Relaxed structures: Co3Al2B2

In Co3Al2B2, every Al atom was replaced by Ga, Cd or In. Each began in the structure of Co3Al2B2, and the atoms and the lattice relaxed within its symmetry.

Co3Al2B2 (Cmmm), relaxed in r2SCAN:
{"group": "Cmmm", "cell": {"a": 2.9, "b": 16.729, "c": 2.764}, "sites": [["Al", "4j", 0, 0.4161, 0.5], ["B", "4j", 0, 0.2792, 0.5], ["Co", "2a", 0, 0, 0], ["Co", "4i", 0, 0.1835, 0]]}

Co3Al2B2 (Cmmm), relaxed in HSEsol:
{"group": "Cmmm", "cell": {"a": 2.87, "b": 16.594, "c": 2.725}, "sites": [["Al", "4j", 0, 0.4161, 0.5], ["B", "4j", 0, 0.2792, 0.5], ["Co", "2a", 0, 0, 0], ["Co", "4i", 0, 0.1828, 0]]}

Co3Ga2B2 (Cmmm), relaxed in HSEsol:
{"group": "Cmmm", "cell": {"a": 2.899, "b": 16.724, "c": 2.713}, "sites": [["B", "4j", 0, 0.2783, 0.5], ["Co", "2a", 0, 0, 0], ["Co", "4i", 0, 0.1838, 0], ["Ga", "4j", 0, 0.4146, 0.5]]}

Co3Cd2B2 (Cmmm), spin-polarized, unstable to distortion according to a learned potential, relaxed in PBEsol:
{"group": "Cmmm", "cell": {"a": 2.909, "b": 19.594, "c": 2.771}, "sites": [["B", "4j", 0, 0.2759, 0.5], ["Cd", "4j", 0, 0.4065, 0.5], ["Co", "2a", 0, 0, 0], ["Co", "4i", 0, 0.1966, 0]]}

Co3Cd2B2 (Cmmm), spin-polarized, unstable to distortion according to a learned potential, relaxed in HSE06:
{"group": "Cmmm", "cell": {"a": 2.946, "b": 20.551, "c": 2.812}, "sites": [["B", "4j", 0, 0.2739, 0.5], ["Cd", "4j", 0, 0.402, 0.5], ["Co", "2a", 0, 0, 0], ["Co", "4i", 0, 0.1988, 0]]}

Co3Cd2B2 (Cmmm), spin-polarized, unstable to distortion according to a learned potential, relaxed in HSEsol:
{"group": "Cmmm", "cell": {"a": 2.914, "b": 20.249, "c": 2.774}, "sites": [["B", "4j", 0, 0.2749, 0.5], ["Cd", "4j", 0, 0.4027, 0.5], ["Co", "2a", 0, 0, 0], ["Co", "4i", 0, 0.1985, 0]]}

Co3In2B2 (Cmmm), spin-polarized, relaxed in r2SCAN:
{"group": "Cmmm", "cell": {"a": 3.005, "b": 19.27, "c": 2.873}, "sites": [["B", "4j", 0, 0.2745, 0.5], ["Co", "2a", 0, 0, 0], ["Co", "4i", 0, 0.1962, 0], ["In", "4j", 0, 0.4108, 0.5]]}

Co3In2B2 (Cmmm), spin-polarized, relaxed in HSE06:
{"group": "Cmmm", "cell": {"a": 3.015, "b": 19.536, "c": 2.877}, "sites": [["B", "4j", 0, 0.2739, 0.5], ["Co", "2a", 0, 0, 0], ["Co", "4i", 0, 0.1965, 0], ["In", "4j", 0, 0.4104, 0.5]]}

Co3In2B2 (Cmmm), spin-polarized, relaxed in HSEsol:
{"group": "Cmmm", "cell": {"a": 2.994, "b": 19.257, "c": 2.84}, "sites": [["B", "4j", 0, 0.2747, 0.5], ["Co", "2a", 0, 0, 0], ["Co", "4i", 0, 0.1963, 0], ["In", "4j", 0, 0.4108, 0.5]]}

Co3Ga2B2 (Cmmm), held on the lattice of Co3Al2B2, relaxed in r2SCAN:
{"group": "Cmmm", "cell": {"a": 2.9, "b": 16.73, "c": 2.764}, "sites": [["B", "4j", 0, 0.2785, 0.5], ["Co", "2a", 0, 0, 0], ["Co", "4i", 0, 0.1841, 0], ["Ga", "4j", 0, 0.4149, 0.5]]}

Co3Ga2B2 (Cmmm), held on the lattice of Co3Al2B2, relaxed in PBEsol:
{"group": "Cmmm", "cell": {"a": 2.905, "b": 16.8, "c": 2.739}, "sites": [["B", "4j", 0, 0.2785, 0.5], ["Co", "2a", 0, 0, 0], ["Co", "4i", 0, 0.1837, 0], ["Ga", "4j", 0, 0.415, 0.5]]}

Co3Ga2B2 (Cmmm), held on the lattice of Co3Al2B2, relaxed in HSE06:
{"group": "Cmmm", "cell": {"a": 2.886, "b": 16.654, "c": 2.752}, "sites": [["B", "4j", 0, 0.2782, 0.5], ["Co", "2a", 0, 0, 0], ["Co", "4i", 0, 0.1835, 0], ["Ga", "4j", 0, 0.4144, 0.5]]}

Co3Ga2B2 (Cmmm), held on the lattice of Co3Al2B2, relaxed in HSEsol:
{"group": "Cmmm", "cell": {"a": 2.871, "b": 16.592, "c": 2.725}, "sites": [["B", "4j", 0, 0.2785, 0.5], ["Co", "2a", 0, 0, 0], ["Co", "4i", 0, 0.1833, 0], ["Ga", "4j", 0, 0.4146, 0.5]]}
